Relaxed structures: Sc8ZnPt15

A second Zn atom was put on Pt sites at different distances from the first, in Zn-doped ScPt2. All runs used one cell of 24 atoms, in which the atoms and the lattice relaxed.

Sc8ZnPt15 (C2), relaxed in r2SCAN:
{"group": "C2", "cell": {"a": 5.629, "b": 24.697, "c": 5.629, "beta": 90.23}, "sites": [["Pt", "2a", 0, 0.2527, 0], ["Pt", "2a", 0, 0.5823, 0], ["Pt", "2a", 0, 0.7501, 0], ["Pt", "2b", 0, 0.0831, 0.5], ["Pt", "2b", 0, 0.25, 0.5], ["Pt", "2b", 0, 0.7491, 0.5], ["Pt", "2b", 0, 0.9155, 0.5], ["Pt", "4c", 0.2355, 0.3371, 0.2354], ["Pt", "4c", 0.2469, 0.498, 0.7528], ["Pt", "4c", 0.2473, 0.9987, 0.7472], ["Pt", "4c", 0.25, 0.666, 0.7506], ["Sc", "2a", 0, 0.0765, 0], ["Sc", "2a", 0, 0.9228, 0], ["Sc", "2b", 0, 0.4228, 0.5], ["Sc", "2b", 0, 0.5769, 0.5], ["Sc", "4c", 0.2371, 0.8259, 0.2629], ["Sc", "4c", 0.2472, 0.1731, 0.753], ["Zn", "2a", 0, 0.4206, 0]]}

Sc8ZnPt15 (C2), relaxed in PBEsol:
{"group": "C2", "cell": {"a": 5.593, "b": 24.482, "c": 5.594, "beta": 90.2}, "sites": [["Pt", "2a", 0, 0.2523, 0], ["Pt", "2a", 0, 0.5822, 0], ["Pt", "2a", 0, 0.7502, 0], ["Pt", "2b", 0, 0.083, 0.5], ["Pt", "2b", 0, 0.2501, 0.5], ["Pt", "2b", 0, 0.7495, 0.5], ["Pt", "2b", 0, 0.9159, 0.5], ["Pt", "4c", 0.2385, 0.3363, 0.2383], ["Pt", "4c", 0.2471, 0.4981, 0.7528], ["Pt", "4c", 0.2475, 0.9989, 0.7475], ["Pt", "4c", 0.2499, 0.6663, 0.7507], ["Sc", "2a", 0, 0.0769, 0], ["Sc", "2a", 0, 0.9225, 0], ["Sc", "2b", 0, 0.4225, 0.5], ["Sc", "2b", 0, 0.5772, 0.5], ["Sc", "4c", 0.2396, 0.8265, 0.2605], ["Sc", "4c", 0.248, 0.1728, 0.7521], ["Zn", "2a", 0, 0.42, 0]]}

Sc4ZnPt7 (P1), close pair, relaxed in r2SCAN:
24
Lattice="4.0139 3.9418 0.0127 4.0148 -3.9426 -0.0143 2.0095 1.9289 -12.3698" pbc="T T T"
Zn 8.029 1.947 -12.357
Pt 8.032 0.059 -10.369
Sc 2.114 1.949 -10.436
Sc 5.922 1.954 -10.419
Pt 4.021 -0.101 -10.349
Pt 8.028 1.947 -8.267
Pt 4.017 1.951 -8.265
Sc 6.023 -0.056 -8.077
Sc 6.019 3.949 -8.056
Pt 4.016 -0.03 -6.193
Pt 6.023 1.938 -6.222
Pt 4.012 3.916 -6.178
Pt 2.005 1.944 -6.108
Sc 2.007 -0.141 -4.336
Sc 6.023 0.068 -4.297
Pt 4.122 -2.003 -4.038
Pt 3.907 1.938 -4.027
Pt 6.022 1.882 -2.057
Zn 6.023 -1.936 -2.021
Sc 3.953 -0.015 -1.951
Sc 4.076 3.929 -1.933
Pt 4.011 -1.952 -0.039
Pt 2.01 0.026 -0.05
Pt 4.021 1.987 -0.027

Sc4ZnPt7 (P1), close pair, relaxed in PBEsol:
24
Lattice="3.9871 3.9193 0.0117 3.9876 -3.9199 -0.0125 1.9948 1.922 -12.2589" pbc="T T T"
Zn 7.974 1.935 -12.25
Pt 3.991 -0.087 -10.255
Pt 7.976 0.049 -10.273
Sc 2.081 1.94 -10.333
Sc 5.897 1.944 -10.321
Pt 3.988 1.943 -8.184
Pt 7.974 1.938 -8.187
Sc 5.981 -0.045 -8.013
Sc 5.98 3.921 -7.995
Pt 5.982 1.93 -6.155
Pt 3.989 -0.027 -6.135
Pt 1.992 1.936 -6.066
Pt 3.985 3.897 -6.121
Sc 1.993 -0.119 -4.281
Sc 5.982 0.053 -4.247
Pt 4.074 -1.988 -4.019
Pt 3.902 1.93 -4.009
Zn 5.982 -1.929 -2.011
Pt 5.981 1.884 -2.033
Sc 3.931 -0.012 -1.936
Sc 4.044 3.908 -1.92
Pt 3.984 -1.944 -0.034
Pt 1.996 0.023 -0.043
Pt 3.993 1.973 -0.022

Sc4ZnPt7 (Imm2), middle pair, relaxed in r2SCAN:
{"group": "Imm2", "cell": {"a": 4.001, "b": 4.005, "c": 24.456}, "sites": [["Pt", "2a", 0, 0, 0.2498], ["Pt", "2a", 0, 0, 0.4178], ["Pt", "2a", 0, 0, 0.7487], ["Pt", "2b", 0, 0.5, 0.0047], ["Pt", "2b", 0, 0.5, 0.5007], ["Pt", "2b", 0, 0.5, 0.6614], ["Pt", "2b", 0, 0.5, 0.8341], ["Sc", "2a", 0, 0, 0.0772], ["Sc", "2a", 0, 0, 0.9236], ["Sc", "2b", 0, 0.5, 0.1744], ["Sc", "2b", 0, 0.5, 0.3267], ["Zn", "2a", 0, 0, 0.5807]]}

Sc4ZnPt7 (Imm2), middle pair, relaxed in PBEsol:
{"group": "Imm2", "cell": {"a": 3.972, "b": 3.98, "c": 24.259}, "sites": [["Pt", "2a", 0, 0, 0.2497], ["Pt", "2a", 0, 0, 0.418], ["Pt", "2a", 0, 0, 0.7488], ["Pt", "2b", 0, 0.5, 0.0044], ["Pt", "2b", 0, 0.5, 0.5006], ["Pt", "2b", 0, 0.5, 0.6622], ["Pt", "2b", 0, 0.5, 0.8338], ["Sc", "2a", 0, 0, 0.0774], ["Sc", "2a", 0, 0, 0.9232], ["Sc", "2b", 0, 0.5, 0.1737], ["Sc", "2b", 0, 0.5, 0.327], ["Zn", "2a", 0, 0, 0.581]]}

Sc4ZnPt7 (C2), far pair, relaxed in r2SCAN:
{"group": "C2", "cell": {"a": 5.616, "b": 24.788, "c": 5.627, "beta": 91.35}, "sites": [["Pt", "2a", 0, 0.4176, 0], ["Pt", "2a", 0, 0.748, 0], ["Pt", "2b", 0, 0.0848, 0.5], ["Pt", "2b", 0, 0.251, 0.5], ["Pt", "2b", 0, 0.7508, 0.5], ["Pt", "2b", 0, 0.9166, 0.5], ["Pt", "4c", 0.2397, 0.3326, 0.2384], ["Pt", "4c", 0.2462, 0.0009, 0.2528], ["Pt", "4c", 0.2469, 0.5017, 0.2467], ["Pt", "4c", 0.2492, 0.1642, 0.2242], ["Sc", "2a", 0, 0.0778, 0], ["Sc", "2a", 0, 0.9242, 0], ["Sc", "2b", 0, 0.4242, 0.5], ["Sc", "2b", 0, 0.5755, 0.5], ["Sc", "4c", 0.2366, 0.8288, 0.2585], ["Sc", "4c", 0.2475, 0.6723, 0.2763], ["Zn", "2a", 0, 0.2497, 0], ["Zn", "2a", 0, 0.5789, 0]]}

Sc4ZnPt7 (C2), far pair, relaxed in PBEsol:
{"group": "C2", "cell": {"a": 5.583, "b": 24.566, "c": 5.589, "beta": 91.3}, "sites": [["Pt", "2a", 0, 0.4176, 0], ["Pt", "2a", 0, 0.7484, 0], ["Pt", "2b", 0, 0.0845, 0.5], ["Pt", "2b", 0, 0.2507, 0.5], ["Pt", "2b", 0, 0.7506, 0.5], ["Pt", "2b", 0, 0.9168, 0.5], ["Pt", "4c", 0.2409, 0.3325, 0.2398], ["Pt", "4c", 0.2465, 0.0007, 0.2527], ["Pt", "4c", 0.2469, 0.5016, 0.2468], ["Pt", "4c", 0.2486, 0.1648, 0.2283], ["Sc", "2a", 0, 0.0779, 0], ["Sc", "2a", 0, 0.9236, 0], ["Sc", "2b", 0, 0.4237, 0.5], ["Sc", "2b", 0, 0.5759, 0.5], ["Sc", "4c", 0.2387, 0.829, 0.2577], ["Sc", "4c", 0.2469, 0.6719, 0.2723], ["Zn", "2a", 0, 0.2498, 0], ["Zn", "2a", 0, 0.5794, 0]]}
